Relaxed structures: P4/mmm TiAlN2(110) [rock salt (100)] on I-42m V3S(110)

5 cells of TiAlN2(110) on 3 of V3S(110), with [1-12] along [1-13]; the film is strained by +2.4% and +1.1% in the plane and −0.7% along its normal. The learned potential PET-MAD placed the film on the substrate, for up to three pairs of terminations. DFT then relaxed up to 6 Å on each side of the interface, with the rest of the substrate held and the rest of the film rigid, and the same atoms of each slab alone.

The interface (30 Al, 60 N, 24 S, 30 Ti and 72 V atoms), relaxed in r2SCAN+rVV10:
216
Lattice="6.7818 6.6343 0 -6.7818 6.6343 0 0 0 38.4" pbc="T T F"
V -3.554 6.63 7.34
V 0.967 6.63 7.34
V 5.488 6.63 7.34
S 0.061 1.863 7.472
S -2.196 4.764 7.468
S 2.325 4.764 7.468
S -2.2 8.497 7.472
S 2.321 8.497 7.472
S 0.064 11.399 7.468
V -2.222 2.426 7.64
V 2.299 2.426 7.64
V 0.041 4.202 7.645
V 0.038 9.06 7.64
V -2.219 10.836 7.645
V 2.302 10.836 7.645
V -5.602 6.63 8.436
V -1.081 6.63 8.436
V 3.44 6.63 8.436
V -1.141 1.239 9.68
V 1.056 2.585 9.69
V -1.206 4.04 9.696
V 3.315 4.04 9.696
V -3.401 5.39 9.681
V 1.12 5.39 9.681
V -3.402 7.873 9.68
V 1.119 7.873 9.68
V -1.205 9.22 9.69
V 3.316 9.22 9.69
V 1.054 10.674 9.696
V -1.14 12.025 9.681
V -5.555 6.633 10.909
V -1.034 6.633 10.909
V 3.487 6.633 10.909
S 0.015 1.897 11.628
S -2.244 4.738 11.634
S 2.277 4.738 11.634
S -2.246 8.531 11.628
S 2.276 8.531 11.628
S 0.016 11.373 11.634
V -2.261 2.373 12.036
V 2.261 2.373 12.036
V 0 4.261 12.036
V 0 9.007 12.036
V -2.261 10.896 12.036
V 2.261 10.896 12.036
V -3.354 6.634 12.32
V 1.167 6.634 12.32
V 5.689 6.634 12.32
V -5.614 6.634 13.642
V -1.093 6.634 13.642
V 3.428 6.634 13.642
V -2.265 4.259 13.947
V -2.24 9.021 13.927
V 2.27 9.011 13.945
V -0.004 2.383 13.966
V 2.248 4.277 13.967
V -0.009 10.922 13.975
S -4.518 8.546 14.321
S 0.019 8.534 14.345
S -4.537 4.715 14.406
S 0.004 4.73 14.401
S 4.511 4.724 14.435
S 4.52 8.555 14.418
V -3.348 6.641 15.016
V 1.18 6.646 15.113
V 5.708 6.654 15.133
V -3.332 9.35 16.128
V 1.126 1.307 16.296
V -1.164 2.702 16.324
V -3.443 3.989 16.309
V -1.237 5.466 16.254
V 3.328 5.475 16.349
V 3.309 7.843 16.339
V -1.199 7.931 16.253
V 1.089 9.334 16.253
V 1.088 4.059 16.382
V -1.151 10.665 16.364
V 1.126 12.117 16.374
V -3.216 6.634 17.404
V 1.037 6.712 17.577
V 5.933 6.702 17.627
S 2.173 2.61 18.037
S -0.244 4.769 18.17
S 4.572 8.509 18.201
S -0.103 8.708 18.176
S -4.407 4.798 18.296
S 4.638 4.901 18.294
V 2.272 8.933 18.562
V -2.37 9.247 18.643
V 0.219 11.038 18.646
V -2.303 4.096 18.715
V -0.037 2.446 18.829
V -5.009 7.153 18.832
V 1.901 4.761 18.923
V -1.372 6.747 18.902
V 3.362 6.72 18.993
Ti -3.605 5.598 20.75
Al -6.574 6.738 20.742
Ti 0.646 6.952 20.747
N 2.495 7.852 20.737
Ti 4.549 8.406 20.749
Ti 1.832 2.758 20.763
N -2.756 3.746 20.754
N 1.181 4.858 20.832
N 5.029 6.216 20.843
N -4.564 7.396 20.76
N -0.231 2.299 20.927
Al -0.834 4.351 20.913
Al 1.565 9.651 20.929
Al 3.268 5.284 21.019
N -1.505 6.301 20.978
Al -2.036 8.2 20.976
N -0.205 8.873 20.993
N -2.896 10.045 21.001
Ti -0.984 10.807 20.975
N 0.997 11.496 20.986
Ti -2.926 3.632 22.794
Ti 1.138 4.914 22.849
N -3.629 5.576 22.847
Ti -4.353 7.496 22.776
Al 2.515 7.628 22.834
N 4.496 8.258 22.844
Al -0.206 2.243 22.867
N 1.803 2.882 22.882
N -0.886 4.278 22.94
N 3.152 5.573 22.928
Al -1.574 6.249 22.91
Ti 5.172 6.255 22.896
N -6.389 6.889 22.939
N 0.545 6.91 22.867
N 1.819 9.575 22.941
Al 1.098 11.567 22.916
N -2.252 8.177 22.979
Ti -0.193 8.879 22.971
Al -2.956 10.073 22.97
N -0.936 10.867 22.957
N -0.236 2.256 24.944
Ti 1.789 2.902 24.947
N -2.932 3.592 24.917
Al -0.912 4.247 24.934
N 1.146 4.901 24.935
Ti -3.628 5.569 24.934
Al 3.151 5.574 24.936
Al -6.333 6.904 24.943
Ti 0.476 6.902 24.932
N -4.318 7.548 24.92
N 2.496 7.57 24.95
Ti 4.518 8.228 24.927
Al 1.844 9.56 24.945
Ti -0.908 10.881 24.945
N -1.577 6.231 24.954
N 5.167 6.235 24.958
Al -2.287 8.183 24.962
N -0.21 8.883 24.989
N -2.949 10.195 24.961
N 1.125 11.547 24.955
Al -0.224 2.252 26.978
N 1.801 2.914 26.98
Ti -2.941 3.579 26.997
N -0.907 4.242 26.99
Ti 1.129 4.905 26.997
N -3.625 5.568 26.98
N 3.162 5.569 26.99
Al -1.581 6.233 26.978
Ti 5.198 6.232 26.997
N -6.333 6.895 26.99
N 0.444 6.894 26.98
Ti -4.297 7.559 26.997
Al 2.488 7.56 26.978
N -2.264 8.222 26.99
N 4.513 8.221 26.98
Ti -0.228 8.886 26.997
N 1.806 9.549 26.99
Al -2.937 10.213 26.978
N -0.912 10.875 26.98
Al 1.132 11.54 26.978
N -0.229 2.25 28.998
Ti 1.808 2.915 29.007
N -2.946 3.577 29.048
Al -0.905 4.242 29.017
N 1.123 4.904 29.048
Ti -3.618 5.569 29.007
Al 3.164 5.568 29.017
N -1.585 6.23 28.998
N 5.192 6.231 29.048
Al -6.33 6.895 29.017
Ti 0.451 6.896 29.007
N -4.303 7.558 29.048
N 2.484 7.557 28.998
Al -2.261 8.222 29.017
Ti 4.52 8.223 29.007
N -0.233 8.884 29.048
Al 1.808 9.549 29.017
N -2.942 10.211 28.998
Ti -0.905 10.876 29.007
N 1.127 11.538 28.998
Al -0.225 2.254 30.991
Ti -2.94 3.579 30.997
N -0.912 4.244 31.007
Ti 1.129 4.906 30.997
N 3.157 5.571 31.007
Al -1.581 6.234 30.991
Ti 5.198 6.233 30.997
N -6.337 6.897 31.007
Ti -4.296 7.56 30.997
Al 2.488 7.561 30.991
N -2.268 8.224 31.007
Ti -0.227 8.887 30.997
N 1.801 9.551 31.007
Al -2.937 10.215 30.991
Al 1.132 11.542 30.991
N 1.799 2.914 31.197
N -3.627 5.568 31.197
N 0.442 6.895 31.197
N 4.511 8.222 31.197
N -0.914 10.876 31.197

The strained slab of P4/mmm TiAlN2(110) [rock salt (100)] alone (30 Al, 60 N and 30 Ti atoms), relaxed in r2SCAN+rVV10:
120
Lattice="6.7818 6.6343 0 -6.7818 6.6343 0 0 0 24" pbc="T T F"
N -3.011 3.751 6.742
N 1.059 5.078 6.742
N 5.128 6.405 6.742
N -4.367 7.732 6.742
N -0.298 9.059 6.742
Al 0.383 0.435 6.963
N -0.297 2.425 6.952
Ti 1.738 3.088 6.955
N 3.772 3.752 6.952
Al -0.973 4.415 6.963
Ti -3.687 5.742 6.955
Al 3.096 5.742 6.963
N -1.653 6.405 6.952
Ti 0.382 7.069 6.955
N 2.416 7.732 6.952
Al -2.329 8.396 6.963
Ti 4.451 8.396 6.955
Al 1.74 9.723 6.963
Ti -0.975 11.049 6.955
N 1.06 11.713 6.952
N 0.382 0.434 8.95
Al -0.296 2.425 8.936
N 1.738 3.088 8.906
Ti -3.009 3.752 8.919
Al 3.773 3.751 8.937
N -0.974 4.415 8.95
Ti 1.06 5.079 8.919
N -3.687 5.742 8.906
N 3.095 5.742 8.95
Al -1.653 6.405 8.936
Ti 5.129 6.405 8.919
N 0.382 7.069 8.906
Ti -4.365 7.732 8.919
Al 2.416 7.732 8.936
N -2.331 8.396 8.95
N 4.451 8.396 8.906
Ti -0.296 9.059 8.919
N 1.738 9.722 8.95
N -0.974 11.049 8.906
Al 1.06 11.713 8.936
Ti 1.738 3.088 10.941
Ti -3.687 5.742 10.941
Ti 0.382 7.069 10.941
Ti 4.451 8.396 10.941
Ti -0.974 11.05 10.941
Al 0.382 0.434 10.982
N -0.296 2.425 10.973
N -3.009 3.752 10.98
N 3.773 3.752 10.973
Al -0.974 4.415 10.982
N 1.06 5.078 10.98
Al 3.095 5.742 10.982
N -1.653 6.405 10.973
N 5.129 6.405 10.98
N -4.366 7.732 10.98
N 2.416 7.732 10.973
Al -2.33 8.396 10.982
N -0.297 9.059 10.98
Al 1.739 9.723 10.982
N 1.06 11.713 10.973
N 0.382 0.435 13.019
Al -0.292 2.426 13.006
N 1.734 3.087 13.009
Ti -3.008 3.752 13.025
Al 3.777 3.752 13.006
N -0.975 4.415 13.019
Ti 1.061 5.079 13.025
N -3.692 5.741 13.009
N 3.095 5.742 13.019
Al -1.648 6.406 13.006
Ti 5.13 6.406 13.025
N 0.377 7.068 13.009
Ti -4.364 7.733 13.025
Al 2.421 7.733 13.006
N -2.331 8.396 13.019
N 4.446 8.395 13.009
Ti -0.295 9.059 13.025
N 1.738 9.723 13.019
N -0.979 11.048 13.009
Al 1.065 11.714 13.006
Al 0.384 0.434 15.046
N -0.296 2.423 15.027
Ti 1.74 3.089 15.036
N 3.773 3.75 15.027
Al -0.972 4.415 15.046
Ti -3.685 5.742 15.036
Al 3.097 5.742 15.046
N -1.653 6.404 15.027
Ti 0.384 7.069 15.036
N 2.416 7.731 15.027
Al -2.329 8.395 15.046
Ti 4.453 8.396 15.036
Al 1.74 9.722 15.046
Ti -0.972 11.05 15.036
N 1.06 11.711 15.027
N -3.013 3.75 15.077
N 1.056 5.077 15.077
N 5.125 6.404 15.077
N -4.37 7.731 15.077
N -0.301 9.058 15.077
N 0.377 0.436 17.036
Al -0.292 2.427 17.02
Ti -3.007 3.753 17.026
Al 3.777 3.754 17.02
N -0.979 4.417 17.036
Ti 1.062 5.079 17.026
N 3.09 5.744 17.036
Al -1.648 6.408 17.02
Ti 5.131 6.406 17.026
Ti -4.364 7.733 17.026
Al 2.421 7.735 17.02
N -2.336 8.398 17.036
Ti -0.295 9.06 17.026
N 1.734 9.725 17.036
Al 1.064 11.715 17.02
N 1.731 3.088 17.226
N -3.694 5.742 17.226
N 0.375 7.068 17.226
N 4.444 8.395 17.226
N -0.982 11.049 17.226
